Relaxed surfaces of CdPbBr4 (I41/a)

Miller indices refer to the conventional cell with roughly a = 6.8 Å, c = 15.3 Å. A slab's termination, or an adsorbate's site, needn't be the most stable one. Unless it was free, the lattice is the bulk crystal's, which may come from another functional.

A (102) slab (32 Br, 8 Cd and 8 Pb atoms), relaxed in r2SCAN+rVV10 with the first 14 atoms held:
48
Lattice="7.041 0 0 0 20.6524 0 0 0 24.765" pbc="T T F"
Br 0.107 1.636 10.541
Br 6.934 9.414 11.649
Br 4.007 3.992 11.927
Br 3.034 14.173 12.083
Cd 5.281 1.744 12.382
Pb 5.281 6.907 12.382
Pb 5.281 12.07 12.382
Cd 5.281 17.233 12.382
Br 0.107 19.078 12.36
Br 3.414 20.551 12.405
Br 0.486 4.803 12.682
Br 6.555 14.984 12.838
Br 3.627 9.562 13.116
Br 3.414 17.34 14.224
Br 0.308 3.53 7.132
Br 0.374 9.713 7.284
Br 3.614 14.379 7.639
Br 6.643 19.872 7.55
Pb 5.503 12.073 7.832
Cd 5.883 1.648 8.064
Br 3.399 1.662 8.746
Br 0.353 16.721 9.209
Cd 0.785 8.409 9.42
Br 6.347 6.138 9.536
Cd 2.212 14.968 9.724
Pb 1.675 4.272 9.8
Br 3.908 11.021 9.798
Pb 1.497 19.306 9.758
Br 2.976 7.053 9.924
Br 0.208 12.897 9.858
Br 3.909 17.415 10.15
Br 6.653 1.561 14.615
Br 0.545 11.923 14.841
Br 3.312 6.08 14.907
Cd 1.308 4.009 15.041
Br 6.654 7.956 14.967
Pb 1.846 14.704 14.965
Pb 2.023 20.323 15.007
Br 4.214 12.838 15.229
Cd 2.736 10.567 15.345
Br 3.167 2.255 15.556
Br 0.122 17.315 16.019
Cd 4.679 17.328 16.701
Pb 5.058 6.903 16.933
Br 6.948 4.598 17.126
Br 3.918 19.756 17.215
Br 3.147 9.263 17.481
Br 3.213 15.447 17.633

A (001) slab (16 Br, 4 Cd and 4 Pb atoms), relaxed in r2SCAN+rVV10:
24
Lattice="7.041 0 0 0 7.041 0 0 0 28.4189" pbc="T T F"
Br 5.197 3.85 7.178
Br 1.844 6.711 7.178
Cd 0 5.281 8.315
Pb 3.52 1.76 8.726
Br 5.769 0.062 9.819
Br 1.272 3.458 9.819
Br 2.261 0.124 11.024
Br 4.78 3.397 11.024
Pb 0 1.76 12.272
Cd 3.52 5.281 12.359
Br 1.632 4.003 13.639
Br 5.409 6.558 13.639
Br 1.632 0.483 14.78
Br 5.409 3.038 14.78
Cd 3.52 1.76 16.059
Pb 0 5.281 16.146
Br 2.261 3.644 17.394
Br 4.78 6.917 17.394
Br 5.769 3.582 18.6
Br 1.272 6.979 18.6
Pb 3.52 5.281 19.692
Cd 0 1.76 20.103
Br 5.197 0.329 21.241
Br 1.844 3.191 21.241

A (101) slab (16 Br, 4 Cd and 4 Pb atoms), relaxed in r2SCAN+rVV10 with the first 8 atoms held:
24
Lattice="7.041 0 0 -3.5205 8.3336 0 0 0 26.7703" pbc="T T F"
Br 4.007 5.646 11.459
Br 0.486 6.65 11.927
Cd 5.281 3.648 12.587
Br 3.414 1.9 13.179
Br 0.107 0.485 13.592
Cd 1.76 7.071 14.183
Br -0.486 4.068 14.843
Br 3.034 5.073 15.311
Br 0.284 3.592 7.04
Br -0.771 6.826 8.502
Cd 5.792 2.294 8.608
Br 2.949 8.097 8.841
Br 3.318 2.439 9.207
Pb 1.49 5.334 9.259
Pb -1.721 8.327 10.83
Br 0.17 3.057 10.882
Pb 1.721 2.392 15.94
Br -0.17 7.662 15.888
Pb -1.49 5.384 17.512
Br -3.318 8.28 17.563
Br 4.092 2.621 17.93
Cd 4.77 0.091 18.163
Br 0.771 3.892 18.269
Br -0.284 7.127 19.73

A (103) slab (24 Br, 6 Cd and 6 Pb atoms), relaxed in r2SCAN+rVV10 with the first 16 atoms held:
36
Lattice="7.041 0 0 -3.5205 12.9846 0 0 0 26.3722" pbc="T T F"
Br 3.034 0.335 10.627
Br 3.627 4.442 10.97
Br -0.107 5.877 11.306
Br 0.486 9.984 11.649
Cd 1.76 7.69 11.65
Br -0.107 2.369 12.453
Br 4.007 10.629 12.551
Pb 1.76 12.75 12.674
Pb 5.281 4.826 13.698
Br 3.034 6.947 13.821
Br 3.627 2.223 13.92
Br -0.486 7.592 14.723
Cd -1.76 9.887 14.722
Br 0.107 11.699 15.066
Br 6.934 0.15 15.402
Br 0.486 4.257 15.745
Br -0.238 11.585 7.169
Br 4.105 2.854 7.331
Br -0.233 7.956 8.104
Cd 4.569 0.551 8.31
Br 0.59 3.518 8.369
Pb 5.397 5.372 8.748
Pb -1.519 10.128 9.403
Br 3.393 7.891 9.598
Br 3.085 12.67 9.659
Cd 1.682 2.66 10.544
Cd 1.838 1.932 15.828
Br 3.956 4.906 16.713
Br 3.648 9.686 16.775
Pb 1.519 7.449 16.97
Pb 1.644 12.204 17.624
Br 2.931 1.074 18.003
Cd -1.048 4.041 18.062
Br 0.233 9.621 18.268
Br 6.456 1.738 19.041
Br 0.238 5.992 19.203

A (112) slab (24 Br, 6 Cd and 6 Pb atoms), relaxed in r2SCAN+rVV10 with the first 12 atoms held:
36
Lattice="9.0467 0 0 0 9.9574 0 0 0 25.8706" pbc="T T F"
Br 3.937 4.153 11.367
Br 3.641 8.294 11.815
Br 0.422 0.976 11.851
Br 9.007 6.492 12.551
Cd 5.829 1.245 12.935
Pb 1.305 3.734 12.935
Pb 5.829 6.223 12.935
Cd 1.305 8.713 12.935
Br 7.173 3.466 13.32
Br 6.712 8.981 14.02
Br 3.492 1.664 14.055
Br 3.197 5.804 14.504
Br 6.351 9.419 6.991
Br 6.434 3.529 7.55
Br 3.125 5.97 7.745
Br 2.755 1.516 8.123
Pb 7.975 1.266 8.478
Cd 4.062 3.716 8.713
Pb 4.051 8.698 8.75
Br 0.795 8.574 8.923
Cd 8.849 6.361 9.641
Br 0.432 3.913 9.876
Br 6.266 6.732 9.919
Br 5.806 0.939 10.342
Br 1.328 9.019 15.528
Br 0.867 3.226 15.951
Br 6.702 6.045 15.995
Cd 7.331 3.596 16.23
Br 6.339 1.383 16.948
Pb 3.082 1.259 17.121
Cd 3.072 6.241 17.157
Pb 8.206 8.692 17.393
Br 4.379 8.442 17.748
Br 4.009 3.987 18.126
Br 0.699 6.429 18.32
Br 0.783 0.539 18.88

A (105) slab (32 Br, 8 Cd and 8 Pb atoms), relaxed in r2SCAN+rVV10 with the first 26 atoms held:
48
Lattice="7.041 0 0 -3.5205 19.1546 0 0 0 28.7567" pbc="T T F"
Br -0.486 17.401 11.459
Br 0.486 13.925 11.745
Cd 1.76 0.488 11.949
Br 3.627 5.857 12.303
Pb 5.281 8.448 12.643
Br 3.627 2.185 12.673
Br 4.007 14.362 12.763
Br 3.034 10.494 13.217
Br -0.107 3.516 13.308
Pb 1.76 16.408 13.337
Br 3.414 18.998 13.677
Cd 1.76 5.213 14.031
Br -0.486 10.931 14.235
Br 0.486 7.454 14.521
Cd -1.76 13.172 14.725
Br 0.107 18.542 15.079
Pb 5.281 1.978 15.42
Br 0.107 14.869 15.449
Br 4.007 7.891 15.54
Br 3.034 4.023 15.994
Pb 1.76 9.937 16.114
Br 3.414 16.2 16.084
Br 3.414 12.528 16.454
Cd -1.76 17.897 16.808
Br -0.486 4.46 17.012
Br 0.486 0.984 17.298
Br 0.568 7.99 7.312
Pb -1.364 10.071 8.421
Br 3.319 4.561 8.572
Cd 1.919 6.647 9.079
Br 3.797 12.277 9.233
Br 3.789 8.497 9.832
Br 0.399 1.648 10.006
Pb 5.382 3.719 10.74
Br 0.11 10.134 10.722
Br -0.009 6.265 10.859
Cd 2.484 12.374 11.456
Cd 4.557 6.011 17.3
Br 0.009 12.12 17.897
Br -0.11 8.251 18.035
Pb 1.659 14.666 18.017
Br -0.399 16.737 18.751
Br 3.252 9.888 18.925
Br 3.244 6.108 19.523
Cd -1.919 11.738 19.678
Br 3.722 13.824 20.185
Pb 1.364 8.314 20.335
Br -0.568 10.395 21.445
